Relaxed structures from a DFT study of interstitial Ni at the P core of the 30° Shockley partial in GaP (F-43m)

They can include metastable forms and reference structures, such as a clean host or a free molecule. Learned potentials proposed many of the starting structures, and made any amorphous part.

The defect in the perfect supercell (Ga288NiP288, charge -2), relaxed in r2SCAN:
577
Lattice="20.0321 -18.8864 0 20.0321 18.8864 0 0 0 15.4207" pbc="T T T"
P 22.258 -13.377 -0.001
Ga 24.483 -12.592 -0.002
P 24.483 -10.231 -0.001
Ga 20.032 -9.443 -0.002
Ga 26.708 -9.447 -0.001
P 20.032 -7.082 -0.001
P 26.708 -7.085 -0.001
P 15.58 -3.935 -0.001
P 22.257 -3.935 -0.002
Ga 17.806 -3.149 -0.001
P 11.128 -0.788 -0.001
P 17.806 -0.788 -0.001
Ga 13.354 -0.002 -0.001
P 13.354 2.358 -0.001
P 20.032 2.359 -0.001
Ga 8.902 3.144 -0.001
Ga 15.58 3.144 -0.001
P 8.901 5.505 0
P 15.581 5.503 -0.001
Ga 17.806 6.29 -0.001
P 11.128 8.649 -0.002
P 17.806 8.65 -0.002
Ga 13.355 9.437 0
P 13.354 11.802 -0.001
Ga 15.598 12.57 -0.002
Ga 18.921 -15.733 1.926
P 18.92 -13.373 1.926
P 25.594 -13.381 1.926
Ga 14.466 -12.588 1.925
Ga 21.146 -12.589 1.926
P 14.467 -10.227 1.926
P 21.145 -10.229 1.926
P 27.818 -10.237 1.927
Ga 10.014 -9.441 1.925
Ga 16.693 -9.442 1.926
Ga 23.371 -9.443 1.926
P 10.015 -7.081 1.926
P 16.693 -7.082 1.926
P 23.371 -7.083 1.926
P 30.04 -7.098 1.928
Ga 12.24 -6.295 1.926
Ga 18.919 -6.296 1.926
Ga 25.597 -6.296 1.927
Ga 32.265 -6.317 1.942
P 5.564 -3.934 1.926
P 12.241 -3.934 1.926
P 18.919 -3.935 1.926
P 25.593 -3.935 1.927
Ga 7.789 -3.148 1.926
Ga 14.467 -3.149 1.926
Ga 21.145 -3.149 1.926
Ga 27.819 -3.149 1.928
P 1.111 -0.787 1.926
P 7.789 -0.788 1.926
P 14.467 -0.788 1.926
P 21.145 -0.788 1.926
P 27.82 -0.787 1.926
P 34.505 -0.762 1.937
Ga 3.336 -0.001 1.926
Ga 10.015 -0.002 1.926
Ga 16.694 -0.002 1.926
Ga 23.37 -0.001 1.926
Ga 30.039 0.017 1.926
Ga 36.729 0.016 1.931
P 3.337 2.36 1.926
P 10.015 2.358 1.927
P 16.693 2.358 1.927
P 23.37 2.36 1.926
P 30.044 2.374 1.927
P 36.728 2.374 1.927
Ga 5.563 3.146 1.926
Ga 12.242 3.144 1.927
Ga 18.919 3.144 1.926
Ga 25.595 3.148 1.926
Ga 32.273 3.151 1.923
P 12.242 5.504 1.927
P 18.919 5.505 1.926
P 25.595 5.509 1.926
P 32.273 5.512 1.925
Ga 7.788 6.29 1.927
Ga 14.468 6.289 1.927
Ga 21.144 6.294 1.926
Ga 27.82 6.299 1.926
P 14.468 8.647 1.928
P 21.144 8.655 1.926
P 27.82 8.659 1.926
Ga 10.012 9.431 1.926
Ga 16.695 9.43 1.93
Ga 23.369 9.443 1.925
P 16.699 11.787 1.932
P 23.37 11.804 1.926
Ga 18.918 12.589 1.925
Ga 25.594 12.592 1.925
P 18.918 14.952 1.924
Ga 21.143 15.737 1.926
P 32.258 -3.961 1.952
Ga 34.526 -3.109 1.973
P 20.032 -16.525 3.853
Ga 22.257 -15.739 3.854
P 15.58 -13.372 3.854
P 22.257 -13.378 3.854
Ga 17.807 -12.589 3.854
Ga 24.483 -12.592 3.854
P 11.128 -10.228 3.853
P 17.806 -10.228 3.854
P 24.483 -10.231 3.854
Ga 13.354 -9.442 3.853
Ga 20.032 -9.443 3.854
Ga 26.709 -9.444 3.854
P 13.354 -7.081 3.853
P 20.032 -7.082 3.854
P 26.709 -7.083 3.854
Ga 8.902 -6.295 3.853
Ga 15.58 -6.296 3.853
Ga 22.258 -6.296 3.854
Ga 28.935 -6.297 3.854
P 8.902 -3.934 3.853
P 15.58 -3.935 3.854
P 22.257 -3.935 3.854
P 28.934 -3.934 3.854
P 35.619 -3.947 3.864
Ga 4.451 -3.148 3.853
Ga 11.128 -3.148 3.854
Ga 17.806 -3.149 3.854
Ga 24.481 -3.148 3.854
Ga 31.153 -3.121 3.862
P 4.451 -0.787 3.853
P 11.128 -0.788 3.854
P 17.806 -0.789 3.854
P 24.482 -0.787 3.854
P 31.16 -0.767 3.851
P 37.838 -0.787 3.853
Ga 0 0 3.853
Ga 6.676 -0.001 3.854
Ga 13.354 -0.002 3.854
Ga 20.032 -0.002 3.854
Ga 26.707 0 3.854
Ga 33.388 0.017 3.859
P 6.676 2.359 3.854
P 13.355 2.358 3.854
P 20.032 2.358 3.854
P 26.708 2.362 3.854
P 33.385 2.374 3.856
Ga 8.902 3.145 3.854
Ga 15.581 3.143 3.855
Ga 22.257 3.147 3.853
Ga 28.931 3.155 3.855
Ga 35.612 3.155 3.855
P 8.902 5.505 3.855
P 15.581 5.503 3.855
P 22.257 5.508 3.853
P 28.933 5.514 3.854
Ga 11.128 6.29 3.854
Ga 17.807 6.289 3.856
Ga 24.482 6.296 3.853
Ga 31.159 6.298 3.853
P 17.808 8.648 3.857
P 11.128 8.65 3.855
P 24.482 8.657 3.853
Ga 13.357 9.43 3.858
Ga 20.031 9.442 3.854
Ga 26.707 9.445 3.853
P 13.357 11.787 3.861
P 20.032 11.804 3.853
P 26.708 11.806 3.853
Ga 15.579 12.577 3.852
Ga 22.257 12.59 3.854
P 22.258 14.951 3.853
Ga 17.809 15.737 3.853
Ga 18.918 -15.738 5.781
P 18.918 -13.377 5.781
P 25.596 -13.378 5.782
Ga 14.466 -12.588 5.782
Ga 21.144 -12.591 5.781
P 14.466 -10.227 5.781
P 21.145 -10.23 5.782
P 27.822 -10.232 5.782
Ga 10.014 -9.441 5.78
Ga 16.693 -9.442 5.781
Ga 23.371 -9.444 5.782
P 10.015 -7.08 5.781
P 16.693 -7.082 5.781
P 23.37 -7.083 5.782
P 30.048 -7.084 5.781
Ga 12.241 -6.295 5.781
Ga 18.919 -6.296 5.781
Ga 25.596 -6.296 5.782
Ga 32.274 -6.297 5.78
P 5.564 -3.934 5.781
P 12.241 -3.934 5.781
P 18.918 -3.935 5.782
P 25.594 -3.935 5.782
P 32.273 -3.934 5.778
Ga 7.79 -3.147 5.781
Ga 14.467 -3.149 5.781
Ga 21.144 -3.149 5.781
Ga 27.82 -3.15 5.781
Ga 34.498 -3.149 5.782
P 1.113 -0.787 5.781
P 7.79 -0.787 5.781
P 14.467 -0.789 5.781
P 21.145 -0.788 5.781
P 27.822 -0.787 5.781
P 34.499 -0.786 5.78
Ga 3.338 0 5.781
Ga 10.015 -0.001 5.782
Ga 16.694 -0.004 5.782
Ga 23.37 -0.001 5.781
Ga 30.046 0.005 5.783
Ga 36.724 0.001 5.78
P 3.338 2.361 5.781
P 10.015 2.359 5.782
P 16.694 2.356 5.782
P 23.37 2.36 5.781
P 30.046 2.366 5.782
P 36.724 2.363 5.78
Ga 5.564 3.147 5.781
Ga 12.242 3.144 5.782
Ga 18.92 3.143 5.782
Ga 25.595 3.148 5.781
Ga 32.271 3.155 5.783
P 12.242 5.505 5.782
P 18.921 5.504 5.782
P 25.595 5.509 5.781
P 32.271 5.515 5.782
Ga 7.79 6.294 5.782
Ga 14.469 6.288 5.784
Ga 21.145 6.294 5.781
Ga 27.819 6.3 5.781
P 14.469 8.648 5.785
P 21.145 8.655 5.781
P 27.82 8.66 5.781
Ga 10.017 9.441 5.781
Ga 16.694 9.438 5.782
Ga 23.37 9.443 5.781
P 16.694 11.8 5.782
P 23.37 11.804 5.781
Ga 18.919 12.59 5.78
Ga 25.595 12.592 5.781
P 18.921 14.952 5.782
Ga 21.145 15.738 5.781
P 20.031 -16.525 7.708
Ga 22.258 -15.739 7.708
P 15.579 -13.376 7.708
P 22.258 -13.378 7.709
Ga 17.805 -12.591 7.708
Ga 24.483 -12.592 7.709
P 11.127 -10.226 7.708
P 17.806 -10.23 7.709
P 24.484 -10.231 7.709
Ga 13.353 -9.441 7.708
Ga 20.032 -9.444 7.709
Ga 26.709 -9.444 7.709
P 13.354 -7.081 7.709
P 20.032 -7.083 7.709
P 26.709 -7.083 7.709
Ga 8.902 -6.295 7.708
Ga 15.58 -6.295 7.709
Ga 22.257 -6.296 7.709
Ga 28.935 -6.296 7.709
P 8.903 -3.934 7.708
P 15.58 -3.935 7.709
P 22.256 -3.936 7.709
P 28.934 -3.935 7.708
P 35.613 -3.935 7.708
Ga 4.452 -3.148 7.708
Ga 11.129 -3.148 7.709
Ga 17.805 -3.149 7.709
Ga 24.481 -3.148 7.709
Ga 31.161 -3.15 7.707
P 4.451 -0.787 7.709
P 11.129 -0.788 7.709
P 17.806 -0.789 7.709
P 24.483 -0.787 7.709
P 31.16 -0.787 7.708
P 37.838 -0.786 7.708
Ga -0.001 0 7.708
Ga 6.677 0 7.709
Ga 13.354 -0.002 7.709
Ga 20.032 -0.003 7.709
Ga 26.708 0 7.708
Ga 33.385 0.001 7.708
P 6.677 2.36 7.709
P 13.355 2.358 7.709
P 20.033 2.357 7.709
P 26.707 2.362 7.708
P 33.385 2.363 7.708
Ga 8.903 3.146 7.709
Ga 15.581 3.142 7.709
Ga 22.257 3.147 7.709
Ga 35.611 3.149 7.708
Ga 28.931 3.153 7.707
P 8.903 5.507 7.71
P 15.582 5.501 7.709
P 22.257 5.508 7.708
P 28.933 5.513 7.708
Ga 11.129 6.293 7.709
Ga 17.807 6.291 7.709
Ga 24.482 6.296 7.708
Ga 31.158 6.301 7.708
P 11.129 8.654 7.709
P 17.807 8.652 7.709
P 24.483 8.657 7.708
Ga 13.355 9.441 7.709
Ga 20.032 9.442 7.708
Ga 26.707 9.446 7.708
P 13.353 11.804 7.709
P 20.032 11.803 7.708
P 26.708 11.806 7.708
Ga 15.579 12.59 7.708
Ga 22.257 12.591 7.708
P 22.259 14.952 7.708
Ga 17.806 15.739 7.708
Ga 18.918 -15.738 9.636
P 18.918 -13.377 9.636
P 25.596 -13.379 9.636
Ga 14.466 -12.587 9.635
Ga 21.144 -12.591 9.636
P 14.466 -10.227 9.636
P 21.145 -10.23 9.636
P 27.822 -10.231 9.637
Ga 10.014 -9.441 9.636
Ga 16.693 -9.442 9.636
Ga 23.371 -9.444 9.636
P 10.015 -7.08 9.637
P 16.693 -7.082 9.636
P 23.37 -7.083 9.636
P 30.048 -7.084 9.637
Ga 12.241 -6.294 9.636
Ga 18.919 -6.296 9.637
Ga 25.596 -6.296 9.636
Ga 32.274 -6.297 9.638
P 5.565 -3.934 9.636
P 12.241 -3.934 9.637
P 18.918 -3.936 9.637
P 25.595 -3.935 9.636
P 32.273 -3.934 9.637
Ga 7.79 -3.148 9.636
Ga 14.467 -3.149 9.636
Ga 21.144 -3.149 9.636
Ga 27.821 -3.15 9.636
Ga 34.498 -3.149 9.633
P 1.113 -0.786 9.636
P 7.79 -0.787 9.636
P 14.467 -0.789 9.637
P 21.145 -0.789 9.636
P 27.822 -0.787 9.636
P 34.499 -0.786 9.635
Ga 3.338 0 9.636
Ga 10.016 -0.001 9.636
Ga 16.694 -0.003 9.637
Ga 23.37 -0.001 9.636
Ga 30.045 0.006 9.632
Ga 36.724 0.001 9.635
P 3.338 2.361 9.636
P 10.016 2.359 9.637
P 16.694 2.357 9.637
P 23.37 2.36 9.636
P 30.045 2.367 9.633
P 36.724 2.363 9.636
Ga 5.564 3.147 9.636
Ga 12.242 3.144 9.636
Ga 18.92 3.143 9.636
Ga 25.595 3.148 9.636
Ga 32.27 3.155 9.632
P 12.242 5.505 9.636
P 18.92 5.504 9.635
P 25.595 5.509 9.636
P 32.272 5.515 9.634
Ga 7.79 6.294 9.637
Ga 14.469 6.289 9.635
Ga 21.145 6.294 9.636
Ga 27.819 6.3 9.635
P 14.469 8.648 9.634
P 21.145 8.655 9.636
P 27.82 8.66 9.636
Ga 10.017 9.441 9.637
Ga 16.694 9.438 9.636
Ga 23.37 9.443 9.636
P 16.694 11.8 9.635
P 23.37 11.804 9.636
Ga 18.919 12.59 9.636
Ga 25.595 12.592 9.636
P 18.921 14.952 9.634
Ga 21.145 15.739 9.635
P 20.032 -16.525 11.563
Ga 22.258 -15.739 11.563
P 15.58 -13.372 11.562
P 22.257 -13.378 11.564
Ga 17.807 -12.588 11.563
Ga 24.483 -12.592 11.564
P 11.128 -10.228 11.564
P 17.806 -10.228 11.563
P 24.483 -10.231 11.564
Ga 13.354 -9.442 11.563
Ga 20.032 -9.443 11.564
Ga 26.709 -9.444 11.564
P 13.354 -7.081 11.564
P 20.032 -7.082 11.564
P 26.709 -7.082 11.564
Ga 8.902 -6.295 11.564
Ga 15.58 -6.296 11.564
Ga 22.258 -6.296 11.564
Ga 28.935 -6.296 11.564
P 8.902 -3.934 11.564
P 15.58 -3.935 11.564
P 22.256 -3.935 11.564
P 28.935 -3.934 11.564
P 35.619 -3.947 11.552
Ga 4.452 -3.148 11.563
Ga 11.128 -3.148 11.564
Ga 17.806 -3.149 11.564
Ga 24.481 -3.148 11.563
Ga 31.153 -3.119 11.553
P 4.451 -0.787 11.564
P 11.129 -0.788 11.564
P 17.806 -0.789 11.565
P 24.483 -0.787 11.563
P 31.16 -0.766 11.565
P 37.838 -0.787 11.562
Ga 0 0 11.563
Ga 6.676 -0.001 11.564
Ga 13.354 -0.002 11.564
Ga 20.032 -0.002 11.564
Ga 26.708 0.001 11.563
Ga 33.388 0.018 11.555
P 6.677 2.359 11.564
P 13.355 2.358 11.564
P 20.032 2.358 11.564
P 26.708 2.362 11.563
P 33.385 2.375 11.56
Ga 8.903 3.145 11.564
Ga 15.581 3.144 11.564
Ga 22.257 3.147 11.563
Ga 28.932 3.155 11.56
Ga 35.613 3.155 11.561
P 8.902 5.505 11.564
P 15.582 5.504 11.564
P 22.257 5.508 11.564
P 28.933 5.514 11.562
Ga 11.128 6.29 11.564
Ga 17.808 6.289 11.562
Ga 24.482 6.296 11.563
Ga 31.16 6.298 11.563
P 17.808 8.649 11.561
P 11.128 8.65 11.564
P 24.482 8.657 11.564
Ga 13.357 9.431 11.561
Ga 20.031 9.442 11.564
Ga 26.707 9.445 11.563
P 13.357 11.788 11.557
P 20.032 11.804 11.563
P 26.708 11.805 11.564
Ga 15.579 12.578 11.566
Ga 22.257 12.591 11.563
P 22.259 14.951 11.563
Ga 17.809 15.737 11.562
Ga 34.526 -3.109 13.443
Ga 18.922 -15.732 13.49
P 18.92 -13.373 13.491
P 25.594 -13.381 13.492
Ga 14.466 -12.588 13.491
Ga 21.146 -12.589 13.492
P 14.467 -10.227 13.491
P 21.145 -10.229 13.492
P 27.818 -10.237 13.492
Ga 10.014 -9.441 13.491
Ga 16.693 -9.442 13.491
Ga 23.371 -9.443 13.491
P 10.015 -7.081 13.491
P 16.693 -7.082 13.492
P 23.371 -7.083 13.492
P 30.04 -7.098 13.49
Ga 12.241 -6.295 13.491
Ga 18.919 -6.296 13.492
Ga 25.597 -6.296 13.492
Ga 32.266 -6.316 13.478
P 32.256 -3.96 13.461
P 5.563 -3.934 13.491
P 12.241 -3.935 13.492
P 18.919 -3.935 13.492
P 25.593 -3.935 13.491
Ga 7.789 -3.148 13.491
Ga 14.467 -3.149 13.492
Ga 21.145 -3.149 13.491
Ga 27.819 -3.149 13.489
P 1.111 -0.788 13.491
P 7.789 -0.787 13.492
P 14.467 -0.788 13.492
P 21.145 -0.788 13.492
P 27.82 -0.787 13.491
P 34.505 -0.761 13.478
Ga 3.337 -0.001 13.491
Ga 10.015 -0.002 13.492
Ga 16.694 -0.003 13.492
Ga 23.37 -0.001 13.491
Ga 30.039 0.017 13.489
Ga 36.729 0.017 13.484
P 3.337 2.36 13.491
P 10.015 2.358 13.492
P 16.694 2.358 13.492
P 23.37 2.36 13.491
P 30.044 2.375 13.488
P 36.728 2.374 13.49
Ga 5.563 3.145 13.492
Ga 12.242 3.144 13.491
Ga 18.919 3.144 13.492
Ga 25.595 3.148 13.491
Ga 32.273 3.152 13.492
P 12.241 5.504 13.491
P 18.92 5.505 13.491
P 25.595 5.509 13.491
P 32.273 5.512 13.492
Ga 7.788 6.29 13.492
Ga 14.467 6.289 13.492
Ga 21.144 6.294 13.491
Ga 27.82 6.299 13.49
P 14.467 8.648 13.492
P 21.144 8.655 13.491
P 27.82 8.659 13.491
Ga 10.012 9.431 13.492
Ga 16.695 9.43 13.488
Ga 23.369 9.443 13.491
P 16.698 11.788 13.486
P 23.369 11.804 13.491
Ga 18.918 12.589 13.491
Ga 25.594 12.592 13.491
P 18.919 14.952 13.491
Ga 21.144 15.737 13.49
P 20.033 -16.522 15.418
Ga 22.259 -15.738 15.419
P 15.579 -13.375 15.419
Ga 17.806 -12.589 15.419
P 11.128 -10.227 15.419
P 17.806 -10.229 15.419
Ga 13.354 -9.442 15.419
P 13.354 -7.081 15.419
Ga 8.902 -6.295 15.419
Ga 15.58 -6.295 15.419
Ga 22.258 -6.296 15.419
Ga 28.937 -6.308 15.419
P 35.642 -3.961 15.418
P 8.902 -3.934 15.419
P 28.92 -3.946 15.419
Ni 33.384 -3.943 15.416
Ga 4.45 -3.148 15.419
Ga 11.128 -3.149 15.419
Ga 24.482 -3.148 15.419
Ga 31.104 -3.109 15.418
P 4.45 -0.788 15.419
P 24.482 -0.787 15.419
P 31.145 -0.761 15.418
P 37.835 -0.768 15.418
Ga 0.002 0.004 15.419
Ga 6.676 -0.002 15.419
Ga 20.032 -0.002 15.419
Ga 26.708 0.001 15.419
Ga 33.386 -0.011 15.418
P 6.676 2.359 15.419
P 26.708 2.362 15.419
P 33.386 2.357 15.418
Ga 22.257 3.147 15.419
Ga 28.932 3.155 15.418
Ga 35.61 3.15 15.418
P 22.257 5.508 15.419
P 28.933 5.515 15.419
Ga 11.128 6.29 15.419
Ga 24.482 6.296 15.419
Ga 31.16 6.299 15.419
P 24.482 8.657 15.419
Ga 20.03 9.441 15.419
Ga 26.708 9.445 15.419
P 20.031 11.803 15.419
P 26.708 11.805 15.419
Ga 22.256 12.59 15.419
P 22.257 14.952 15.419
Ga 17.817 15.764 15.417
